Relaxed crystal structures

Ca2YAgTe4 (I4/mmm), relaxed in r2SCAN+rVV10:
{"group": "I4/mmm", "cell": {"a": 6.21, "c": 12.618}, "sites": [["Ag", "2a", 0, 0, 0], ["Y", "2b", 0, 0, 0.5], ["Ca", "4d", 0, 0.5, 0.25], ["Te", "4c", 0, 0.5, 0], ["Te", "4e", 0, 0, 0.2568]]}

KY2AgTe4 (Cmcm), relaxed in r2SCAN+rVV10:
{"group": "Cmcm", "cell": {"a": 4.43, "b": 14.77, "c": 15.628}, "sites": [["K", "4c", 0, 0.1251, 0.25], ["Y", "8f", 0, 0.3678, 0.0692], ["Ag", "4c", 0, 0.8425, 0.25], ["Te", "8f", 0, 0.2704, 0.6074], ["Te", "4c", 0, 0.4525, 0.25], ["Te", "4a", 0, 0, 0]]}

BaAcAgTe3 (Pnma), relaxed in r2SCAN+rVV10:
{"group": "Pnma", "cell": {"a": 12.209, "b": 4.673, "c": 15.081}, "sites": [["Ba", "4c", 0.2764, 0.25, 0.0022], ["Ac", "4c", 0.015, 0.25, 0.2399], ["Ag", "4c", 0.2387, 0.25, 0.7208], ["Te", "4c", 0.0493, 0.25, 0.6111], ["Te", "4c", 0.4117, 0.25, 0.5972], ["Te", "4c", 0.2601, 0.25, 0.3321]]}

LiLa2AgTe4 (P-4), relaxed in r2SCAN+rVV10:
{"group": "P-4", "cell": {"a": 7.484, "c": 4.797}, "sites": [["Ag", "1a", 0, 0, 0], ["Li", "1c", 0.5, 0.5, 0], ["La", "2g", 0, 0.5, 0.7484], ["Te", "4h", 0.2019, 0.7024, 0.2443]]}

LiLu2AgTe4 (P-4), relaxed in r2SCAN+rVV10:
{"group": "P-4", "cell": {"a": 7.134, "c": 4.44}, "sites": [["Ag", "1a", 0, 0, 0], ["Li", "1c", 0.5, 0.5, 0], ["Lu", "2g", 0, 0.5, 0.7764], ["Te", "4h", 0.2046, 0.6997, 0.2717]]}

LiY2AgTe4 (P3m1), relaxed in r2SCAN+rVV10:
{"group": "P3m1", "cell": {"a": 4.362, "c": 14.529}, "sites": [["Y", "1a", 0, 0, 0], ["Y", "1a", 0, 0, 0.5119], ["Li", "1a", 0, 0, 0.7619], ["Ag", "1b", "1/3", "2/3", 0.3015], ["Te", "1b", "1/3", "2/3", 0.1159], ["Te", "1c", "2/3", "1/3", 0.3881], ["Te", "1b", "1/3", "2/3", 0.6332], ["Te", "1c", "2/3", "1/3", 0.8725]]}

LiY2AgTe4 (P21), relaxed in r2SCAN+rVV10:
{"group": "P2_1", "cell": {"a": 7.213, "b": 14.649, "c": 4.47, "beta": 90.18}, "sites": [["Ag", "2a", 0.2874, 0.125, 0.2815], ["Li", "2a", 0.2128, 0.8638, 0.7933], ["Y", "2a", 0.7121, 0.8637, -0.018], ["Y", "2a", 0.7864, 0.1113, 0.4777], ["Te", "2a", 0.0046, 0.0163, -0.0174], ["Te", "2a", 0.4914, 0.9616, 0.4843], ["Te", "2a", 0.5793, 0.2138, -0.02], ["Te", "2a", 0.9325, 0.7685, 0.4815]]}

LiY2AgTe4 (P2/m), relaxed in r2SCAN+rVV10:
{"group": "P2/m", "cell": {"a": 7.063, "b": 4.303, "c": 7.446, "beta": 90.06}, "sites": [["Li", "1a", 0, 0, 0], ["Ag", "1f", 0, 0.5, 0.5], ["Y", "1d", 0.5, 0, 0], ["Y", "1h", 0.5, 0.5, 0.5], ["Te", "2m", 0.2433, 0, 0.6681], ["Te", "2n", 0.2427, 0.5, 0.1645]]}
